Relaxed structures: P3121 BeF2(10-11) on Pm-3m RbCaF3(100)

2 cells of BeF2(10-11) on 3 of RbCaF3(100), with [1-210] along [010]; the film is strained by +2.8% and −3.8% in the plane and +0.8% along its normal. The learned potential PET-MAD placed the film on the substrate, for up to three pairs of terminations. DFT then relaxed up to 6 Å on each side of the interface, with the rest of the substrate held and the rest of the film rigid, and the same atoms of each slab alone.

The interface (36 Be, 15 Ca, 117 F and 15 Rb atoms), relaxed in r2SCAN+rVV10:
183
Lattice="4.4376 0 0 0 13.313 0 0 0 53.76" pbc="T T F"
F 2.217 2.223 6.995
F 2.217 6.66 6.995
F 2.217 11.098 6.995
Rb 4.436 4.436 7.214
Rb 4.436 8.874 7.214
Rb 4.436 13.312 7.214
F 2.213 0 9.234
Ca 2.214 2.217 9.197
F 4.434 2.214 9.23
F 2.213 4.437 9.234
Ca 2.214 6.655 9.197
F 4.434 6.652 9.23
F 2.213 8.875 9.234
Ca 2.214 11.092 9.197
F 4.434 11.09 9.23
F 2.22 2.222 11.429
F 2.22 6.659 11.429
F 2.22 11.097 11.429
Rb 4.432 4.434 11.46
Rb 4.432 8.871 11.46
Rb 4.432 13.309 11.46
F 2.219 0 13.645
F 0 2.219 13.645
Ca 2.219 2.219 13.645
F 2.219 4.438 13.645
F 0 6.657 13.645
Ca 2.219 6.657 13.645
F 2.219 8.875 13.645
F 0 11.094 13.645
Ca 2.219 11.094 13.645
Rb 0 0 15.864
F 2.219 2.219 15.864
Rb 0 4.438 15.864
F 2.219 6.657 15.864
Rb 0 8.875 15.864
F 2.219 11.094 15.864
F 2.219 0 18.083
F 0 2.219 18.083
Ca 2.219 2.219 18.083
F 2.219 4.438 18.083
F 0 6.657 18.083
Ca 2.219 6.657 18.083
F 2.219 8.875 18.083
F 0 11.094 18.083
Ca 2.219 11.094 18.083
Rb 0 0 20.301
F 2.219 2.219 20.301
Rb 0 4.438 20.301
F 2.219 6.657 20.301
Rb 0 8.875 20.301
F 2.219 11.094 20.301
F 2.219 0 22.52
F 0 2.219 22.52
Ca 2.219 2.219 22.52
F 2.219 4.438 22.52
F 0 6.657 22.52
Ca 2.219 6.657 22.52
F 2.219 8.875 22.52
F 0 11.094 22.52
Ca 2.219 11.094 22.52
Rb 4.389 4.572 24.461
Rb 4.412 13.181 24.64
F 2.508 2.019 24.741
Rb 4.396 8.86 24.722
F 2.042 10.979 24.732
F 2.235 6.895 24.772
F 2.131 4.325 26.002
F 4.215 11.076 26.437
F 0.018 6.477 26.686
F 2.154 0.138 26.765
Ca 2.402 2.332 26.914
Ca 2.242 6.313 26.947
Ca 2.014 11.24 26.95
F 2.258 8.718 27.61
F 0.202 2.177 27.709
F 2.527 4.115 28.512
F 0.786 10.96 28.811
Be 2.463 8.618 29.125
Be 0.188 1.899 29.247
F 0.875 5.734 29.387
F 3.337 7.29 29.368
F 3.072 12.335 29.355
F 0.995 0.604 29.571
F 3.178 1.564 29.66
Be 1.659 4.386 29.708
Be 4.067 11.119 29.716
F 3.152 9.838 29.757
F 1.144 8.246 29.863
F 0.703 3.165 29.976
Be 2.418 0.238 30.07
Be 0.258 6.998 30.075
F 2.479 4.657 30.988
F 0.18 11.438 31.115
F 2.405 0.041 31.608
F 0.135 6.716 31.592
Be 2.376 4.441 32.514
F 0.68 1.567 32.586
F 2.886 8.249 32.592
Be 0.121 11.13 32.604
Be 1.553 0.31 32.891
F 3.145 3.144 32.885
F 0.926 4.138 32.933
Be 3.756 6.987 32.886
F 0.896 9.816 32.909
F 3.111 10.827 33.012
F 2.879 5.735 33.2
Be 0.157 2.839 33.3
Be 2.349 9.511 33.312
F 0.672 12.401 33.29
F 2.453 0.562 34.123
F 0.234 7.219 34.123
F 0.236 2.586 34.819
F 2.455 9.242 34.819
Be 2.392 0.314 35.651
Be 0.173 6.971 35.651
F 2.913 4.098 35.754
F 0.694 10.755 35.754
F 0.96 5.682 35.999
F 3.178 12.338 35.999
F 0.96 0.007 36.114
Be 3.785 2.845 36.055
F 3.179 6.663 36.114
Be 1.566 9.501 36.055
F 2.906 1.595 36.352
F 0.687 8.251 36.352
Be 2.393 5.374 36.461
Be 0.174 12.031 36.461
F 0.234 3.098 37.291
F 2.453 9.754 37.291
F 2.455 5.121 37.988
F 0.236 11.777 37.988
Be 0.173 2.849 38.819
Be 2.392 9.506 38.819
F 0.694 6.634 38.923
F 2.913 13.29 38.923
F 0.96 1.56 39.168
Be 1.566 5.38 39.223
F 3.178 8.217 39.168
Be 3.785 12.036 39.223
F 3.179 2.542 39.282
F 0.96 9.198 39.282
F 0.687 4.13 39.52
F 2.906 10.787 39.52
Be 2.393 1.253 39.63
Be 0.174 7.909 39.63
F 2.453 5.633 40.46
F 0.234 12.289 40.46
F 2.455 1 41.156
F 0.236 7.656 41.156
F 0.653 2.502 42.025
Be 2.39 5.371 41.982
F 2.872 9.158 42.025
Be 0.172 12.027 41.982
F 3.182 4.098 42.34
F 0.963 10.754 42.34
Be 1.539 1.282 42.368
Be 3.758 7.939 42.368
F 0.96 5.069 42.451
F 3.179 11.726 42.451
F 0.68 0.008 42.708
F 2.898 6.664 42.708
Be 0.177 3.764 42.802
Be 2.396 10.421 42.802
F 2.39 1.595 43.615
F 0.172 8.252 43.615
F 0.29 3.449 44.288
F 2.509 10.106 44.288
Be 2.473 1.306 45.133
Be 0.255 7.963 45.133
F 2.956 4.92 45.228
F 0.737 11.576 45.228
F 1.059 6.613 45.251
F 3.278 13.269 45.251
Be 2.475 6.27 45.463
Be 0.256 12.927 45.463
F 1.094 0.831 45.692
Be 3.993 3.727 45.675
F 3.313 7.487 45.692
Be 1.774 10.383 45.675
F 3.083 2.447 45.895
F 0.864 9.104 45.895
F 0.419 4.149 46.74
F 2.638 10.805 46.74

The strained slab of P3121 BeF2(10-11) alone (36 Be and 72 F atoms), relaxed in r2SCAN+rVV10:
108
Lattice="4.4376 0 0 0 13.313 0 0 0 32" pbc="T T F"
F 2.671 4.042 6.942
F 0.452 10.698 6.942
F 0.865 5.762 7.749
F 3.085 12.418 7.75
F 1.082 0.732 7.948
F 3.3 7.388 7.947
Be 1.781 4.48 7.976
Be 4 11.136 7.976
Be 0.244 1.949 8.171
Be 2.462 8.606 8.17
F 3.272 1.599 8.412
F 0.742 3.291 8.423
F 1.053 8.256 8.411
F 2.961 9.947 8.423
Be 2.465 0.247 8.507
Be 0.245 6.904 8.507
F 2.495 4.783 9.37
F 0.277 11.439 9.37
F 0.15 6.609 10.023
F 2.37 13.265 10.024
F 0.674 1.555 10.93
Be 2.378 4.458 10.853
F 2.893 8.212 10.93
Be 0.159 11.114 10.853
F 3.158 3.148 11.205
F 0.939 9.804 11.205
Be 1.527 0.277 11.274
F 0.941 4.122 11.303
Be 3.746 6.933 11.274
F 3.161 10.778 11.304
F 2.86 5.716 11.635
F 0.642 12.372 11.636
Be 0.156 2.842 11.658
Be 2.375 9.498 11.658
F 2.443 0.558 12.485
F 0.224 7.214 12.485
F 0.226 2.581 13.182
F 2.445 9.237 13.182
Be 2.382 0.31 14.013
Be 0.163 6.966 14.013
F 2.903 4.094 14.117
F 0.684 10.75 14.117
Be 3.775 2.84 14.417
F 0.949 5.677 14.362
Be 1.556 9.496 14.417
F 3.168 12.333 14.362
F 0.95 0.002 14.476
F 3.168 6.658 14.476
F 2.896 1.59 14.714
F 0.677 8.247 14.714
Be 2.382 5.37 14.823
Be 0.164 12.026 14.823
F 0.224 3.093 15.654
F 2.443 9.749 15.654
F 2.445 5.116 16.35
F 0.226 11.773 16.35
Be 0.163 2.845 17.182
Be 2.382 9.501 17.182
F 0.684 6.629 17.285
F 2.903 13.286 17.285
F 0.949 1.556 17.53
F 3.168 8.212 17.53
F 3.168 2.537 17.645
Be 1.556 5.375 17.586
F 0.95 9.194 17.645
Be 3.775 12.032 17.586
F 0.677 4.126 17.883
F 2.896 10.782 17.883
Be 2.382 1.248 17.992
Be 0.164 7.905 17.992
F 2.443 5.628 18.822
F 0.224 12.285 18.822
F 2.445 0.995 19.519
F 0.226 7.651 19.519
Be 2.38 5.366 20.345
Be 0.161 12.023 20.345
F 0.642 2.497 20.387
F 2.861 9.153 20.387
Be 1.529 1.277 20.731
F 3.171 4.093 20.703
Be 3.748 7.934 20.731
F 0.953 10.75 20.703
F 0.949 5.065 20.814
F 3.168 11.721 20.814
F 0.669 0.003 21.07
F 2.888 6.66 21.07
Be 0.167 3.76 21.164
Be 2.386 10.416 21.164
F 2.38 1.591 21.977
F 0.161 8.247 21.977
F 0.28 3.445 22.651
F 2.499 10.101 22.651
Be 2.463 1.302 23.495
Be 0.244 7.958 23.495
F 2.946 4.915 23.591
F 1.049 6.608 23.613
F 0.727 11.572 23.591
F 3.268 13.265 23.613
Be 2.465 6.266 23.825
Be 0.246 12.922 23.825
Be 3.983 3.722 24.038
Be 1.764 10.379 24.038
F 1.084 0.826 24.055
F 3.302 7.483 24.055
F 3.072 2.443 24.257
F 0.853 9.099 24.257
F 0.409 4.144 25.102
F 2.628 10.8 25.102

The interface (36 Be, 15 Ca, 117 F and 15 Rb atoms), relaxed in r2SCAN+rVV10:
183
Lattice="4.4376 0 0 0 13.313 0 0 0 53.76" pbc="T T F"
F 2.211 0 7.044
F 4.434 2.216 7.049
F 2.211 4.437 7.044
F 4.434 6.654 7.049
F 2.211 8.875 7.044
F 4.434 11.091 7.049
Ca 2.216 2.218 7.054
Ca 2.216 6.655 7.054
Ca 2.216 11.093 7.054
Rb 4.434 0 9.191
F 2.22 2.219 9.212
Rb 4.434 4.438 9.191
F 2.22 6.656 9.212
Rb 4.434 8.875 9.191
F 2.22 11.094 9.212
F 2.219 0 11.434
F 0 2.219 11.434
Ca 2.219 2.219 11.434
F 2.219 4.438 11.434
F 0 6.657 11.434
Ca 2.219 6.657 11.434
F 2.219 8.875 11.434
F 0 11.094 11.434
Ca 2.219 11.094 11.434
Rb 0 0 13.653
F 2.219 2.219 13.653
Rb 0 4.438 13.653
F 2.219 6.657 13.653
Rb 0 8.875 13.653
F 2.219 11.094 13.653
F 2.219 0 15.872
F 0 2.219 15.872
Ca 2.219 2.219 15.872
F 2.219 4.438 15.872
F 0 6.657 15.872
Ca 2.219 6.657 15.872
F 2.219 8.875 15.872
F 0 11.094 15.872
Ca 2.219 11.094 15.872
Rb 0 0 18.09
F 2.219 2.219 18.09
Rb 0 4.438 18.09
F 2.219 6.657 18.09
Rb 0 8.875 18.09
F 2.219 11.094 18.09
F 2.219 0 20.309
F 0 2.219 20.309
Ca 2.219 2.219 20.309
F 2.219 4.438 20.309
F 0 6.657 20.309
Ca 2.219 6.657 20.309
F 2.219 8.875 20.309
F 0 11.094 20.309
Ca 2.219 11.094 20.309
Rb 4.409 4.437 22.445
F 2.223 6.84 22.427
Rb 0.006 8.892 22.491
Rb 0.005 13.28 22.544
F 2.157 2.069 22.592
F 2.257 11.156 22.6
F 2.17 4.406 24.366
F 4.429 6.598 24.405
Ca 2.211 6.642 24.569
F 2.215 8.892 24.734
F 0.04 11.207 24.713
Ca 2.107 2.265 24.832
Ca 2.266 11.077 24.84
F 4.327 2.212 24.935
F 2.106 0.018 24.959
Rb 4.322 4.668 26.65
F 2.222 6.436 26.666
Rb 0.116 8.205 26.815
Rb 4.119 0.037 26.881
F 2.021 2.981 27.277
F 3.526 10.579 27.517
F 1.885 12.787 28.292
F 4.334 6.336 28.624
Be 1.883 3.408 28.789
Be 3.785 10.452 29.023
F 2.358 4.856 29.051
F 0.399 3.305 29.295
F 2.248 7.598 29.267
Be 3.097 6.25 29.422
F 0.297 9.205 29.356
F 0.172 0.842 29.472
F 2.612 2.344 29.641
F 0.017 11.705 29.615
Be 1.08 12.845 29.552
F 2.506 10.114 29.815
Be 1.668 8.823 30.015
Be 4.08 2.158 30.06
F 3.486 6.194 30.936
F 1.86 12.912 30.862
F 1.616 8.501 31.525
F 4.114 2.101 31.596
Be 3.721 6.184 32.443
Be 1.677 12.851 32.392
F 2.189 3.429 32.52
F 4.391 10.03 32.538
Be 3.08 2.176 32.771
F 0.156 4.936 32.8
Be 0.784 8.741 32.807
F 2.2 0.896 32.925
F 2.428 11.593 32.879
F 0.227 12.58 32.867
F 4.307 7.505 33.003
F 2.358 5.962 33.111
Be 1.586 4.641 33.284
Be 3.877 11.287 33.267
F 3.877 2.29 34.085
F 1.658 8.946 34.085
F 1.66 4.313 34.781
F 3.879 10.97 34.781
Be 3.816 2.042 35.613
Be 1.597 8.698 35.613
F 4.337 5.826 35.716
F 2.118 12.482 35.716
F 0.165 0.753 35.962
Be 0.771 4.572 36.017
F 2.383 7.409 35.962
Be 2.99 11.229 36.017
F 2.384 1.734 36.076
F 0.165 8.39 36.076
F 4.33 3.322 36.314
F 2.111 9.979 36.314
Be 1.598 0.445 36.423
Be 3.817 7.102 36.423
F 1.658 4.825 37.254
F 3.877 11.482 37.254
F 1.66 0.192 37.95
F 3.879 6.848 37.95
Be 1.597 4.577 38.781
Be 3.816 11.233 38.781
F 4.337 1.705 38.885
F 2.118 8.361 38.885
F 2.383 3.288 39.13
F 0.165 9.944 39.13
Be 0.771 0.451 39.185
F 0.165 4.269 39.244
Be 2.99 7.107 39.185
F 2.384 10.926 39.244
F 2.111 5.858 39.483
F 4.33 12.514 39.483
Be 3.817 2.98 39.592
Be 1.598 9.637 39.592
F 1.658 0.704 40.422
F 3.877 7.36 40.422
F 3.879 2.727 41.118
F 1.66 9.384 41.118
Be 1.595 0.442 41.944
Be 3.814 7.098 41.944
F 2.077 4.229 41.987
F 4.295 10.886 41.987
Be 2.963 3.01 42.33
F 0.168 5.826 42.302
Be 0.744 9.666 42.33
F 2.387 12.482 42.302
F 0.165 0.141 42.413
F 2.384 6.797 42.413
F 2.103 1.735 42.67
F 4.322 8.392 42.67
Be 1.601 5.492 42.764
Be 3.82 12.148 42.764
F 3.814 3.323 43.577
F 1.595 9.979 43.577
F 1.714 5.177 44.25
F 3.933 11.833 44.25
Be 3.897 3.034 45.095
Be 1.678 9.69 45.095
F 0.264 1.684 45.213
F 4.38 6.647 45.191
F 2.483 8.34 45.213
F 2.161 13.304 45.191
Be 1.68 1.341 45.425
Be 3.899 7.998 45.425
Be 0.979 5.454 45.637
Be 3.198 12.111 45.637
F 2.518 2.558 45.654
F 0.299 9.215 45.654
F 0.069 4.175 45.857
F 2.288 10.832 45.857
F 1.843 5.876 46.702
F 4.062 12.533 46.702
